Relaxed structures: Ti4C3Bi

In Ti4C3Bi, every Bi atom was replaced by As, Sn, Sb or Pb. Each began in the structure of Ti4C3Bi, and the atoms and the lattice relaxed within its symmetry.

Ti4C3Bi (R-3m), relaxed in PBEsol (VASP):
{"group": "R-3m", "cell": {"a": 3.151, "c": 35.578}, "sites": [["Bi", "3b", 0, 0, 0.5], ["C", "3a", 0, 0, 0], ["C", "6c", 0, 0, 0.2632], ["Ti", "6c", 0, 0, 0.0975], ["Ti", "6c", 0, 0, 0.3659]]}

Ti4C3As (R-3m), relaxed in PBEsol (VASP):
{"group": "R-3m", "cell": {"a": 3.11, "c": 32.873}, "sites": [["As", "3b", 0, 0, 0.5], ["C", "3a", 0, 0, 0], ["C", "6c", 0, 0, 0.2576], ["Ti", "6c", 0, 0, 0.1077], ["Ti", "6c", 0, 0, 0.3692]]}

Ti4C3Sn (R-3m), relaxed in r2SCAN (VASP):
{"group": "R-3m", "cell": {"a": 3.13, "c": 35.604}, "sites": [["C", "3a", 0, 0, 0], ["C", "6c", 0, 0, 0.2621], ["Sn", "3b", 0, 0, 0.5], ["Ti", "6c", 0, 0, 0.1], ["Ti", "6c", 0, 0, 0.3666]]}

Ti4C3Sn (R-3m), relaxed in PBEsol (VASP):
{"group": "R-3m", "cell": {"a": 3.104, "c": 35.262}, "sites": [["C", "3a", 0, 0, 0], ["C", "6c", 0, 0, 0.2624], ["Sn", "3b", 0, 0, 0.5], ["Ti", "6c", 0, 0, 0.1], ["Ti", "6c", 0, 0, 0.3667]]}

Ti4C3Sb (R-3m), relaxed in PBEsol (VASP):
{"group": "R-3m", "cell": {"a": 3.123, "c": 34.962}, "sites": [["C", "3a", 0, 0, 0], ["C", "6c", 0, 0, 0.2619], ["Sb", "3b", 0, 0, 0.5], ["Ti", "6c", 0, 0, 0.1002], ["Ti", "6c", 0, 0, 0.3668]]}

Ti4C3Pb (R-3m), relaxed in PBEsol (VASP):
{"group": "R-3m", "cell": {"a": 3.128, "c": 35.489}, "sites": [["C", "3a", 0, 0, 0], ["C", "6c", 0, 0, 0.2631], ["Pb", "3b", 0, 0, 0.5], ["Ti", "6c", 0, 0, 0.0986], ["Ti", "6c", 0, 0, 0.3662]]}

Ti4C3Sn (R-3m), held on the lattice of Ti4C3Bi, relaxed in r2SCAN (VASP):
{"group": "R-3m", "cell": {"a": 3.179, "c": 35.932}, "sites": [["C", "3a", 0, 0, 0], ["C", "6c", 0, 0, 0.2623], ["Sn", "3b", 0, 0, 0.5], ["Ti", "6c", 0, 0, 0.0992], ["Ti", "6c", 0, 0, 0.3664]]}

Ti4C3Sn (R-3m), held on the lattice of Ti4C3Bi, relaxed in PBEsol (VASP):
{"group": "R-3m", "cell": {"a": 3.151, "c": 35.579}, "sites": [["C", "3a", 0, 0, 0], ["C", "6c", 0, 0, 0.2626], ["Sn", "3b", 0, 0, 0.5], ["Ti", "6c", 0, 0, 0.0992], ["Ti", "6c", 0, 0, 0.3664]]}
